Relaxed structures from a DFT study of one H2O molecule in amorphous SiO2 of low density

They can include metastable forms, forms that only their symmetry keeps from distorting, and reference structures, such as a clean host or a free molecule. Many lattices were held, and may come from another functional. Learned potentials proposed many of the starting structures, and made any amorphous part.

A cell of the film with one added H2O (2 H, 73 O and 36 Si atoms), relaxed in r2SCAN+rVV10:
111
Lattice="12.6219 -0.3229 -0.1743 -0.3247 11.9577 0.0603 -0.176 0.0617 12.094" pbc="T T T"
O 9.406 7.73 -0.002
Si 10.404 6.439 0.173
O 2.951 3.063 0.397
Si 8.986 9.164 0.668
O 4.268 0.306 0.771
O 9.681 5.111 0.78
O 8.843 0.603 1.035
H 0.515 4.02 1.026
O 4.926 4.691 1.018
H 11.62 3.878 1.103
O 11.63 6.917 1.087
Si 8.241 4.504 1.156
O -0.012 10.144 1.202
Si 1.368 10.973 1.165
Si 5.975 9.128 1.345
O 7.583 9.037 1.472
Si 3.642 3.881 1.608
O -0.136 4.234 1.707
O 10.065 9.584 1.78
O 2.676 10.228 1.833
O 8.401 3.05 1.855
O 1.442 0.345 2.035
O 7.617 5.624 2.144
O 5.273 7.863 2.071
O 5.374 10.458 2.072
Si 3.954 11.232 2.106
O 2.595 4.95 2.156
Si 8.936 1.583 2.324
Si 11.563 9.731 2.291
Si 12.325 7.023 2.533
O 1.307 7.166 2.604
O 4.068 2.855 2.779
O 10.456 1.733 2.861
O 12.011 8.471 3.168
O 11.696 11.027 3.236
Si 2.255 6.042 3.282
O 4.058 -0.004 3.466
Si 0.749 0.273 3.512
O 8.097 0.96 3.565
O 6.154 4.112 3.589
Si 7.113 5.384 3.648
O 11.667 5.988 3.563
Si 5.018 7.511 3.642
O 3.638 6.69 3.818
O 0.288 1.716 4.019
Si 5.065 3.052 4.034
Si 11.446 2.019 4.108
O 6.282 6.651 4.192
O 11.685 3.575 4.345
O 5.777 1.668 4.423
O 1.397 5.333 4.469
O 4.98 8.865 4.499
O 8.395 4.998 4.555
Si 12.409 4.979 4.564
O 1.433 11.533 4.634
Si 7.042 0.727 4.764
O 6.266 11.138 4.938
Si 2.981 11.867 4.975
O 4.277 3.575 5.347
O 10.809 1.459 5.516
Si 5.221 10.054 5.551
O 3.285 1.244 5.823
O 3.772 10.739 5.822
Si 8.43 4.589 6.113
O 12.15 5.444 6.087
O 7.54 1.202 6.248
O 9.664 3.637 6.49
O 7.089 3.764 6.502
Si 3.922 2.54 6.55
Si 10.645 2.382 6.84
O 8.457 5.989 6.908
O 5.797 9.464 6.926
Si 6.871 2.329 7.235
O 12.068 3.05 7.257
O 5.268 2.127 7.383
O 2.871 3.259 7.527
Si 12.298 4.649 7.478
O 10.059 1.595 8.132
O 1.168 5.204 8.202
Si 7.782 6.445 8.296
O 7.512 8.041 8.337
Si 6.115 8.876 8.38
O 11.178 5.201 8.487
O 6.35 5.702 8.482
Si 2.541 4.463 8.555
O 3.731 5.549 8.586
O 7.608 2.299 8.681
O 4.943 7.866 8.892
Si 5.017 6.277 9.206
Si 9.091 2.109 9.342
O 6.229 10.095 9.428
O 8.777 5.963 9.459
Si 10.121 5.095 9.687
O 9.678 3.53 9.919
O 2.369 3.835 10.032
O 9.029 1.005 10.53
O 3.23 1.41 10.535
O 4.066 11.064 10.602
O 5.195 6.016 10.805
Si 5.58 10.549 10.83
O 4.87 3.426 10.877
O 10.84 5.877 10.908
Si 3.314 2.946 10.973
Si 3.421 0.07 11.394
O 6.499 11.745 11.449
Si 8.414 0.011 11.663
Si 5.514 4.689 11.682
O 8.737 10.461 11.691
O 1.619 11.401 11.741
O 7.095 4.464 11.946
O 5.488 9.282 11.851

A cell of the film with one added H2O (2 H, 73 O and 36 Si atoms), relaxed in r2SCAN+rVV10:
111
Lattice="12.6219 -0.3229 -0.1743 -0.3247 11.9577 0.0603 -0.176 0.0617 12.094" pbc="T T T"
O 9.426 7.758 -0.006
Si 10.384 6.436 0.156
O 2.885 3.077 0.387
O 9.616 5.137 0.733
Si 8.982 9.181 0.662
O 4.254 0.315 0.786
O 8.829 0.622 1.036
O 4.827 4.76 1.026
O 11.646 6.863 1.06
Si 8.2 4.513 1.156
O -0.011 10.129 1.217
Si 1.363 10.973 1.175
Si 5.971 9.138 1.344
O 7.578 9.042 1.464
Si 3.568 3.894 1.595
O 10.055 9.604 1.779
O 2.677 10.219 1.824
O 8.398 3.071 1.873
O 1.435 0.328 2.064
O 5.264 7.875 2.07
O 5.373 10.468 2.073
Si 3.948 11.234 2.111
O 7.603 5.645 2.152
Si 8.934 1.602 2.326
O 2.495 4.879 2.254
Si 11.551 9.725 2.296
Si 12.316 7.013 2.514
O 1.301 7.154 2.59
O 4.072 2.847 2.725
O 10.461 1.736 2.86
O 11.975 8.443 3.158
Si 2.242 6.047 3.321
O 11.692 10.999 3.264
O 4.04 -0.016 3.474
Si 0.744 0.244 3.54
O 11.667 5.94 3.51
O 8.105 0.972 3.572
O 6.145 4.118 3.575
Si 5.013 7.526 3.642
Si 7.097 5.394 3.651
O 3.634 6.7 3.803
O 0.278 1.686 4.043
Si 5.051 3.05 3.99
Si 11.441 2.007 4.119
O 6.267 6.661 4.2
O 11.748 3.562 4.295
O 5.764 1.668 4.388
O 1.384 5.413 4.549
O 4.964 8.879 4.498
O 8.378 5.018 4.564
Si 12.391 4.992 4.583
O 1.428 11.504 4.66
Si 7.03 0.739 4.754
O 6.264 11.146 4.93
Si 2.973 11.865 4.99
O 4.25 3.575 5.295
O 10.789 1.478 5.524
Si 5.222 10.065 5.553
O 3.258 1.255 5.814
O 3.779 10.754 5.843
Si 8.404 4.607 6.12
O 12.056 5.453 6.085
O 7.507 1.22 6.242
Si 3.89 2.569 6.52
O 9.642 3.651 6.483
O 7.064 3.782 6.503
Si 10.615 2.397 6.849
O 8.43 6.001 6.926
O 5.804 9.468 6.92
Si 6.835 2.346 7.228
O 12.04 3.066 7.26
O 5.231 2.156 7.363
O 2.836 3.314 7.47
Si 12.258 4.667 7.48
O 10.024 1.607 8.132
O 1.135 5.244 8.169
Si 7.742 6.45 8.312
O 7.485 8.049 8.364
Si 6.088 8.884 8.385
Si 2.497 4.479 8.543
O 11.137 5.211 8.487
O 6.304 5.721 8.475
O 3.7 5.543 8.63
O 7.57 2.304 8.675
O 4.902 7.885 8.881
Si 4.979 6.298 9.227
Si 9.051 2.118 9.341
O 6.197 10.11 9.428
O 8.735 5.964 9.477
Si 10.083 5.1 9.689
O 9.638 3.538 9.913
O 2.261 3.769 9.97
O 8.993 1.015 10.527
O 3.234 1.427 10.547
O 4.039 11.067 10.622
O 5.234 6.085 10.82
Si 5.556 10.556 10.834
O 4.774 3.515 10.862
O 10.83 5.89 10.888
Si 3.239 2.977 10.961
Si 3.407 0.092 11.407
O 2.356 6.315 11.446
H 1.396 6.203 11.489
O 6.477 11.746 11.461
Si 8.392 0.025 11.668
Si 5.44 4.742 11.702
O 8.725 10.48 11.691
O 1.603 11.42 11.754
O 5.47 9.285 11.852
O 7.009 4.441 11.989
H 2.539 7.099 11.982

A cell of the film with one added H2O (2 H, 73 O and 36 Si atoms), relaxed in r2SCAN+rVV10:
111
Lattice="12.6219 -0.3229 -0.1743 -0.3247 11.9577 0.0603 -0.176 0.0617 12.094" pbc="T T T"
O 9.426 7.739 -0.002
Si 10.406 6.432 0.181
O 2.942 3.03 0.402
Si 8.99 9.164 0.666
O 4.263 0.301 0.77
O 9.649 5.127 0.769
O 8.84 0.605 1.04
O 4.868 4.71 1.026
O 11.636 6.893 1.103
Si 8.226 4.508 1.163
O -0.022 10.155 1.19
Si 1.364 10.978 1.157
Si 5.976 9.123 1.341
O 7.584 9.042 1.464
Si 3.592 3.876 1.611
O 10.058 9.579 1.792
O 2.666 10.224 1.823
O 8.391 3.054 1.864
O 1.44 0.342 2.041
O 5.287 7.856 2.07
O 5.367 10.452 2.066
Si 3.947 11.224 2.101
O 2.519 4.911 2.175
O 7.609 5.626 2.158
Si 8.934 1.59 2.326
Si 11.559 9.736 2.281
Si 12.351 7.032 2.538
O 1.322 7.147 2.578
O 4.051 2.857 2.781
O 10.457 1.736 2.865
O 12.034 8.484 3.163
O 11.691 11.024 3.239
Si 2.26 6.039 3.299
O 4.043 -0.016 3.463
Si 0.746 0.266 3.514
O 8.1 0.956 3.567
O 6.136 4.123 3.599
O 11.696 5.978 3.553
Si 5.027 7.502 3.64
Si 7.109 5.385 3.661
O 3.679 6.631 3.785
O 0.285 1.707 4.026
Si 5.053 3.053 4.03
Si 11.444 2.019 4.116
O 6.301 6.665 4.209
O 11.719 3.578 4.3
O 5.771 1.666 4.406
O 1.409 5.31 4.483
O 4.963 8.86 4.489
O 8.39 4.982 4.564
O 1.421 11.504 4.638
Si 7.032 0.722 4.755
Si -0.194 5.309 4.753
O 6.252 11.133 4.93
Si 2.975 11.855 4.975
H 1.031 8.968 5.151
O 1.502 8.144 5.34
O 4.27 3.563 5.351
O 10.81 1.47 5.524
Si 5.21 10.044 5.544
O 3.263 1.236 5.816
O 3.767 10.737 5.829
Si 8.421 4.582 6.123
O 12.133 5.434 6.098
O 7.531 1.194 6.24
H 1.331 7.953 6.272
Si 3.913 2.527 6.549
O 9.666 3.639 6.498
O 7.084 3.754 6.518
Si 10.639 2.382 6.853
O 8.445 5.984 6.913
O 5.791 9.453 6.917
Si 6.861 2.313 7.236
O 12.069 3.042 7.264
O 5.258 2.105 7.377
O 2.866 3.245 7.531
Si 12.297 4.638 7.49
O 10.053 1.592 8.139
O 1.177 5.209 8.182
Si 7.781 6.443 8.306
O 7.505 8.039 8.336
Si 6.106 8.871 8.374
O 11.188 5.195 8.503
O 6.354 5.696 8.508
Si 2.542 4.454 8.556
O 3.734 5.538 8.587
O 7.596 2.276 8.682
O 4.935 7.859 8.885
Si 5.013 6.272 9.216
Si 9.08 2.107 9.347
O 6.218 10.091 9.421
O 8.789 5.977 9.462
Si 10.123 5.096 9.7
O 9.658 3.535 9.91
O 2.352 3.829 10.03
O 9.025 1.006 10.536
O 3.237 1.409 10.524
O 4.063 11.059 10.605
O 5.173 6.028 10.818
Si 5.578 10.542 10.827
O 4.848 3.441 10.882
O 10.847 5.88 10.914
Si 3.297 2.943 10.977
Si 3.421 0.074 11.389
O 6.501 11.734 11.449
Si 8.414 0.011 11.668
Si 5.478 4.7 11.703
O 8.748 10.466 11.694
O 1.615 11.409 11.735
O 5.486 9.275 11.846
O 7.057 4.465 11.97

A cell of the film with one added H2O (2 H, 73 O and 36 Si atoms), relaxed in r2SCAN+rVV10:
111
Lattice="12.6219 -0.3229 -0.1743 -0.3247 11.9577 0.0603 -0.176 0.0617 12.094" pbc="T T T"
O 9.461 7.785 0.003
Si 10.42 6.463 0.164
O 2.921 3.104 0.401
O 9.652 5.163 0.743
Si 9.017 9.209 0.667
O 4.285 0.34 0.797
O 8.865 0.646 1.046
O 4.867 4.782 1.036
O 11.681 6.891 1.069
Si 8.238 4.538 1.164
O 0.03 10.141 1.236
Si 1.402 10.987 1.188
Si 6.006 9.17 1.353
O 7.612 9.07 1.468
Si 3.603 3.924 1.608
O 10.089 9.638 1.783
O 2.719 10.24 1.84
O 8.435 3.095 1.882
O 1.472 0.345 2.073
O 5.294 7.907 2.075
O 5.413 10.501 2.084
Si 3.985 11.261 2.123
O 7.636 5.669 2.158
Si 8.97 1.626 2.335
O 2.531 4.917 2.256
Si 11.583 9.748 2.308
Si 12.342 7.039 2.527
O 1.329 7.189 2.604
O 4.1 2.882 2.744
O 10.496 1.759 2.87
O 11.992 8.465 3.175
Si 2.274 6.079 3.327
O 11.728 11.024 3.275
O 4.076 0.011 3.486
Si 0.781 0.268 3.549
O 11.697 5.96 3.518
O 8.139 0.999 3.58
O 6.178 4.147 3.587
Si 5.046 7.556 3.649
Si 7.131 5.422 3.658
O 3.665 6.733 3.811
O 0.315 1.711 4.049
Si 5.084 3.08 4.006
Si 11.478 2.029 4.127
O 6.301 6.691 4.203
O 11.784 3.584 4.304
O 5.799 1.697 4.397
O 5 8.91 4.505
O 8.411 5.049 4.572
O 1.418 5.439 4.553
O 1.464 11.53 4.671
Si 7.065 0.768 4.764
Si -0.196 5.338 4.766
O 6.299 11.175 4.943
Si 3.009 11.892 5.002
O 4.287 3.604 5.313
O 10.827 1.501 5.533
Si 5.258 10.093 5.564
O 3.295 1.283 5.827
O 3.814 10.781 5.856
Si 8.44 4.635 6.128
O 12.092 5.478 6.092
O 7.543 1.25 6.251
Si 3.926 2.595 6.536
O 9.677 3.675 6.486
O 7.1 3.811 6.512
Si 10.652 2.423 6.856
O 8.469 6.027 6.935
O 5.839 9.491 6.93
Si 6.872 2.375 7.238
O 12.076 3.092 7.267
O 5.268 2.182 7.376
O 2.873 3.335 7.489
Si 12.294 4.693 7.488
O 10.06 1.634 8.14
O 1.173 5.27 8.171
Si 7.782 6.476 8.321
O 7.523 8.075 8.373
Si 6.125 8.909 8.395
O 11.173 5.237 8.493
O 6.344 5.744 8.486
Si 2.532 4.507 8.556
O 3.738 5.569 8.636
O 7.607 2.334 8.685
O 4.942 7.908 8.895
Si 5.018 6.321 9.233
Si 9.088 2.146 9.349
O 6.232 10.135 9.437
O 8.773 5.99 9.487
Si 10.123 5.127 9.699
O 9.676 3.565 9.923
O 2.3 3.807 9.987
O 9.028 1.043 10.535
O 3.252 1.453 10.562
O 4.076 11.103 10.625
O 5.265 6.103 10.83
Si 5.59 10.586 10.842
O 4.81 3.531 10.875
O 10.866 5.919 10.897
Si 3.27 3.003 10.974
Si 3.438 0.117 11.417
O 2.495 6.475 11.526
O 6.512 11.773 11.471
Si 8.428 0.052 11.675
Si 5.478 4.759 11.711
O 8.759 10.506 11.695
H 1.579 6.616 11.803
O 1.641 11.428 11.766
O 5.494 9.315 11.862
O 7.048 4.463 11.996
H 3.004 7.175 11.96

A cell of the film with one added H2O (2 H, 73 O and 36 Si atoms), relaxed in r2SCAN+rVV10:
111
Lattice="12.6219 -0.3229 -0.1743 -0.3247 11.9577 0.0603 -0.176 0.0617 12.094" pbc="T T T"
O 9.363 7.834 -0.039
Si 10.318 6.511 0.123
O 2.812 3.153 0.36
Si 8.915 9.257 0.627
O 9.545 5.211 0.695
O 4.186 0.389 0.757
O 8.762 0.695 1.006
O 4.753 4.838 0.996
O 11.578 6.935 1.032
Si 8.132 4.588 1.125
Si 1.3 11.041 1.148
O -0.073 10.194 1.195
Si 5.904 9.215 1.311
O 7.511 9.115 1.428
Si 3.492 3.975 1.567
O 9.987 9.689 1.742
O 8.333 3.145 1.84
O 2.615 10.29 1.797
O 1.369 0.398 2.034
O 5.196 7.953 2.038
O 5.31 10.545 2.043
O 7.54 5.72 2.122
Si 3.884 11.308 2.082
O 2.42 4.968 2.214
Si 8.867 1.677 2.295
Si 11.48 9.799 2.267
Si 12.241 7.088 2.488
O 1.228 7.242 2.571
O 3.992 2.934 2.705
O 10.394 1.81 2.831
O 11.888 8.515 3.134
O 11.626 11.073 3.236
Si 2.171 6.129 3.29
O 3.974 0.058 3.445
Si 0.679 0.317 3.51
O 8.037 1.049 3.541
O 6.074 4.198 3.542
O 11.597 6.009 3.48
Si 7.029 5.472 3.62
Si 4.945 7.604 3.611
O 3.566 6.777 3.772
O 0.212 1.759 4.011
Si 4.981 3.131 3.963
Si 11.375 2.079 4.089
O 6.199 6.74 4.168
O 11.682 3.633 4.267
O 5.696 1.748 4.353
O 8.308 5.095 4.536
O 1.317 5.488 4.517
O 4.895 8.958 4.466
Si 12.324 5.064 4.554
O 1.362 11.579 4.631
Si 6.961 0.818 4.722
Si 3.233 -0.016 4.9
O 6.195 11.224 4.9
O 4.188 3.656 5.273
O 10.724 1.55 5.494
Si 5.155 10.142 5.523
O 3.194 1.334 5.781
O 3.713 10.832 5.816
Si 8.337 4.682 6.092
O 11.989 5.527 6.054
O 7.437 1.298 6.21
O 9.574 3.723 6.449
Si 3.824 2.645 6.493
O 6.996 3.859 6.476
Si 10.549 2.472 6.818
O 8.367 6.074 6.9
O 5.739 9.541 6.888
Si 6.767 2.422 7.2
O 11.973 3.141 7.229
O 5.163 2.231 7.336
O 2.766 3.385 7.442
Si 12.192 4.742 7.45
O 9.958 1.682 8.102
O 1.069 5.321 8.137
Si 7.678 6.525 8.286
O 7.419 8.123 8.334
Si 6.021 8.958 8.353
Si 2.429 4.553 8.514
O 11.07 5.286 8.455
O 6.242 5.793 8.452
O 7.503 2.379 8.646
O 3.637 5.613 8.597
O 4.836 7.956 8.847
Si 4.913 6.371 9.195
Si 8.985 2.194 9.31
O 6.128 10.183 9.395
O 8.672 6.043 9.452
Si 10.02 5.176 9.66
O 9.572 3.615 9.883
O 2.19 3.845 9.941
O 8.928 1.092 10.497
O 3.155 1.503 10.522
O 3.973 11.149 10.587
O 4.701 3.589 10.835
O 5.16 6.159 10.791
Si 5.488 10.634 10.802
Si 3.164 3.052 10.934
O 10.77 5.965 10.858
Si 3.338 0.167 11.378
O 2.281 6.406 11.412
O 6.41 11.823 11.428
H 1.318 6.345 11.487
Si 8.325 0.101 11.636
Si 5.368 4.816 11.674
O 8.656 10.555 11.655
O 1.537 11.486 11.727
O 5.398 9.364 11.821
O 6.936 4.516 11.961
H 2.528 7.165 11.958

A cell of the film with one added H2O (2 H, 73 O and 36 Si atoms), relaxed in r2SCAN+rVV10:
111
Lattice="12.6219 -0.3229 -0.1743 -0.3247 11.9577 0.0603 -0.176 0.0617 12.094" pbc="T T T"
O 9.354 7.83 -0.033
Si 10.316 6.511 0.13
O 2.823 3.148 0.352
Si 8.911 9.254 0.636
O 9.55 5.21 0.709
O 4.186 0.391 0.754
O 8.758 0.695 1.007
O 4.759 4.836 0.995
O 11.577 6.941 1.033
Si 8.132 4.589 1.127
Si 1.289 11.061 1.137
O -0.089 10.222 1.175
Si 5.899 9.209 1.314
O 7.506 9.117 1.437
Si 3.501 3.966 1.562
O 8.325 3.144 1.84
O 9.983 9.673 1.755
O 2.599 10.299 1.786
O 1.364 0.412 2.032
O 5.193 7.945 2.04
O 5.296 10.538 2.041
O 7.535 5.72 2.124
Si 3.874 11.308 2.077
O 2.427 4.948 2.222
Si 8.863 1.677 2.296
Si 11.482 9.808 2.26
Si 12.251 7.094 2.485
O 1.234 7.225 2.557
O 4.005 2.92 2.692
O 10.388 1.815 2.83
O 11.924 8.531 3.122
O 11.619 11.084 3.227
Si 2.172 6.116 3.289
O 3.967 0.057 3.442
Si 0.672 0.328 3.507
O 8.034 1.046 3.542
O 6.079 4.19 3.545
O 11.598 6.03 3.488
Si 7.029 5.467 3.622
Si 4.943 7.597 3.612
O 3.564 6.769 3.773
O 0.206 1.769 4.012
Si 4.982 3.123 3.958
Si 11.369 2.088 4.088
O 6.197 6.733 4.172
O 11.67 3.645 4.26
O 5.693 1.74 4.357
O 8.309 5.092 4.535
O 1.312 5.486 4.516
O 4.893 8.951 4.467
Si 12.319 5.072 4.554
O 1.354 11.584 4.627
Si 6.959 0.812 4.724
Si 3.226 -0.017 4.897
O 6.192 11.219 4.899
O 4.181 3.65 5.262
O 10.719 1.558 5.493
Si 5.15 10.139 5.521
O 3.189 1.33 5.783
O 3.705 10.827 5.809
Si 8.335 4.682 6.092
O 11.986 5.529 6.058
O 7.436 1.294 6.211
Si 3.821 2.644 6.487
O 9.573 3.727 6.457
O 6.995 3.857 6.474
Si 10.547 2.474 6.821
O 8.361 6.076 6.897
O 5.733 9.543 6.888
Si 6.765 2.42 7.198
O 11.973 3.141 7.229
O 5.161 2.231 7.332
O 2.767 3.39 7.436
Si 12.191 4.742 7.452
O 9.956 1.682 8.104
O 1.068 5.322 8.139
Si 7.675 6.526 8.284
O 7.417 8.124 8.332
Si 6.019 8.959 8.352
Si 2.429 4.554 8.511
O 11.072 5.283 8.462
O 6.239 5.794 8.452
O 7.5 2.377 8.645
O 3.634 5.617 8.598
O 4.833 7.958 8.847
Si 4.911 6.373 9.196
Si 8.982 2.192 9.312
O 8.67 6.042 9.448
O 6.127 10.183 9.397
Si 10.016 5.174 9.663
O 9.567 3.613 9.886
O 2.195 3.84 9.936
O 8.922 1.088 10.497
O 3.181 1.504 10.51
O 3.969 11.136 10.593
O 4.71 3.597 10.828
O 5.162 6.166 10.793
Si 5.487 10.626 10.805
Si 3.176 3.053 10.926
O 10.762 5.964 10.863
Si 3.341 0.17 11.374
O 2.317 6.392 11.435
O 6.408 11.816 11.433
H 1.355 6.364 11.541
Si 8.322 0.098 11.639
Si 5.373 4.822 11.672
O 8.657 10.553 11.665
O 1.531 11.511 11.718
O 5.4 9.354 11.821
O 6.943 4.525 11.958
H 2.607 7.15 11.961

A cell of the film with one added H2O (2 H, 73 O and 36 Si atoms), relaxed in r2SCAN+rVV10:
111
Lattice="12.0063 -0.0987 -0.417 -0.0958 12.1549 0.129 -0.4126 0.1279 12.502" pbc="T T T"
O 10.215 1.219 -0.104
O 7.906 2.496 -0.052
Si 7.581 4.054 -0.031
O 1.871 4.349 0.026
Si 10.8 10.115 0.05
O 11.822 11.382 0.096
O 11.701 8.777 0.193
O 8.904 4.935 0.341
O 1.642 7.014 0.292
O 7.904 12.034 0.283
O 0.783 1.861 0.492
Si 0.586 3.469 0.501
Si 1.281 8.539 0.697
O 7.231 9.511 0.669
Si 7.114 7.905 0.769
O 6.449 4.329 1.094
O 9.696 10.277 1.226
Si 8.13 10.74 1.233
O 8.503 7.331 1.398
Si 9.109 5.856 1.675
O 5.856 7.522 1.716
O 0.182 3.979 1.963
O 10.66 5.968 2.076
O 1.759 8.687 2.237
Si 6.722 4.469 2.684
O 8.216 5.137 2.842
O 7.703 11.099 2.762
Si -0.03 5.226 2.951
O 1.244 6.212 3.025
Si 5.28 7.024 3.151
O 3.697 7.229 3.233
O 6.737 2.996 3.336
O 5.586 5.431 3.298
Si 2.124 7.545 3.332
O 8.559 1.079 3.993
O 11.73 4.456 3.972
Si 8.333 11.596 4.175
O 6.023 7.849 4.347
O 9.698 10.728 4.385
Si 7.512 2.223 4.523
O 8.653 8.241 4.503
O 11.294 8.583 4.716
O 1.787 8.068 4.824
Si 9.851 9.239 5.022
Si 7.343 7.582 5.24
O 8.271 3.36 5.378
Si 11.408 4.995 5.449
O 7.391 5.963 5.4
O 6.421 1.494 5.462
O 7.419 11.292 5.494
O 9.868 5.428 5.551
Si 8.425 4.853 5.939
Si 0.548 7.963 5.862
Si 6.508 0.076 6.249
O 0.281 6.4 6.183
O 4.972 11.5 6.282
O 11.656 3.788 6.462
O 9.726 9.351 6.636
O 7.355 8.21 6.751
O 3.287 9.574 7.138
O 2.558 12.119 7.228
O 0.896 8.642 7.291
Si 3.815 11.086 7.308
O 8.211 4.728 7.56
Si 8.757 8.464 7.57
O 6.994 0.375 7.762
O 9.47 7.021 7.84
O 10.818 1.681 7.884
O 1.389 2.206 7.862
Si -0.041 2.926 8.106
Si 2.243 8.847 8.153
Si 1.88 0.729 8.303
H 7.194 3.086 8.277
Si 8.762 5.812 8.646
O 2.863 7.434 8.667
Si 11.126 0.38 8.826
O 6.526 2.61 8.806
O 4.455 11.148 8.79
O 0.45 12.045 8.848
O 9.83 11.474 8.882
O 8.57 9.155 8.987
Si 6.983 0.575 9.404
O 2.938 0.886 9.532
O 0.013 3.793 9.461
O 7.604 6.489 9.52
O 1.995 9.736 9.512
H 6.357 3.177 9.58
O 9.758 5.007 9.593
O 5.053 6.488 9.794
Si 8.821 10.539 9.761
O 7.367 11.185 9.938
Si 11.209 4.592 10.1
Si 3.599 7.096 10.073
Si 4.097 12.086 10.061
O 5.553 0.74 10.217
O 11.375 0.892 10.337
O 8.154 1.32 10.316
Si 6.43 6.287 10.59
O 0.122 5.994 10.794
O 2.771 6.006 10.919
O 3.704 8.447 10.974
Si 2.728 9.746 10.989
O 6.556 4.723 11.068
O 9.562 10.222 11.162
O 3.59 11.094 11.237
O 11.005 3.807 11.499
Si 1.419 5.917 11.771
O 6.516 7.327 11.82
Si 11.281 0.868 11.942
Si 8.256 1.301 11.939
O 1.653 9.648 12.183

A cell of the film with one added H2O (2 H, 73 O and 36 Si atoms), relaxed in r2SCAN+rVV10:
111
Lattice="12.0063 -0.0987 -0.417 -0.0958 12.1549 0.129 -0.4126 0.1279 12.502" pbc="T T T"
O 10.211 1.247 -0.219
O 7.9 2.509 -0.108
Si 7.566 4.067 -0.044
O 1.948 4.311 0.006
Si 10.802 10.119 0.088
O 11.814 11.397 0.089
O 11.682 8.774 0.247
O 8.898 4.929 0.34
O 1.56 6.954 0.296
O 7.92 12.049 0.288
O 0.809 1.855 0.413
Si 0.629 3.472 0.477
Si 1.256 8.495 0.7
O 7.266 9.523 0.706
Si 7.156 7.914 0.781
O 6.442 4.281 1.106
O 9.71 10.322 1.267
Si 8.139 10.769 1.267
O 8.534 7.321 1.423
Si 9.12 5.833 1.682
O 5.884 7.519 1.708
O 0.243 3.95 1.954
O 10.677 5.91 2.078
O 1.77 8.65 2.224
Si 6.718 4.451 2.693
O 8.216 5.108 2.837
O 7.696 11.129 2.791
Si -0.002 5.188 2.956
O 1.264 6.184 3.036
Si 5.3 7.03 3.143
O 3.715 7.224 3.223
O 5.594 5.436 3.291
Si 2.141 7.523 3.33
O 6.698 2.988 3.37
O 8.542 1.094 4.021
O 11.762 4.417 3.981
Si 8.322 11.616 4.214
O 6.033 7.87 4.337
O 9.691 10.751 4.406
O 8.66 8.263 4.507
Si 7.5 2.239 4.557
O 11.308 8.611 4.716
O 1.799 8.063 4.813
Si 9.861 9.256 5.028
Si 7.348 7.593 5.237
O 8.29 3.386 5.354
Si 11.373 5.016 5.423
O 9.842 5.484 5.439
O 7.372 5.975 5.385
O 6.424 1.516 5.525
O 7.425 11.323 5.554
Si 0.559 7.968 5.848
Si 8.429 4.88 5.917
O 0.269 6.407 6.155
Si 6.51 0.102 6.315
O 4.995 11.498 6.406
O 11.514 3.85 6.505
O 9.741 9.367 6.643
O 7.378 8.209 6.755
O 2.513 12.064 7.166
O 0.932 8.635 7.273
O 3.36 9.56 7.256
Si 3.81 11.105 7.421
O 8.262 4.758 7.526
O 1.255 2.145 7.643
Si 8.79 8.444 7.56
O 6.973 0.444 7.843
O 9.523 7.017 7.813
O 10.723 1.664 7.863
Si -0.123 2.891 8.049
Si 1.779 0.705 8.172
Si 2.244 8.831 8.187
Si 8.825 5.799 8.624
O 2.837 7.415 8.733
O 0.353 12.007 8.722
Si 11.067 0.353 8.777
O 4.324 11.299 8.928
O 9.75 11.464 8.914
O 8.613 9.092 9.001
O 2.765 0.986 9.433
Si 6.937 0.357 9.47
O 0.066 3.666 9.453
O 9.879 5.015 9.525
O 1.919 9.723 9.522
O 7.697 6.463 9.55
O 5.124 6.603 9.774
Si 8.824 10.457 9.797
Si 11.309 4.565 10.041
O 7.317 11.011 9.998
Si 4.032 0.161 10.079
Si 3.662 7.16 10.108
O 5.537 0.822 10.151
O 11.412 0.839 10.281
O 8.056 1.262 10.265
Si 6.484 6.325 10.587
O 0.295 5.924 10.676
O 2.918 6.067 11.041
O 3.74 8.548 10.954
Si 2.679 9.782 10.977
O 6.51 4.78 11.101
O 9.562 10.189 11.2
O 3.412 11.184 11.266
O 11.065 3.861 11.482
H 4.126 2.325 11.563
O 3.768 1.436 11.714
Si 1.499 5.898 11.765
O 6.583 7.378 11.813
Si 11.28 0.864 11.881
Si 8.231 1.31 11.891
H 2.837 1.539 11.97
O 1.611 9.585 12.168
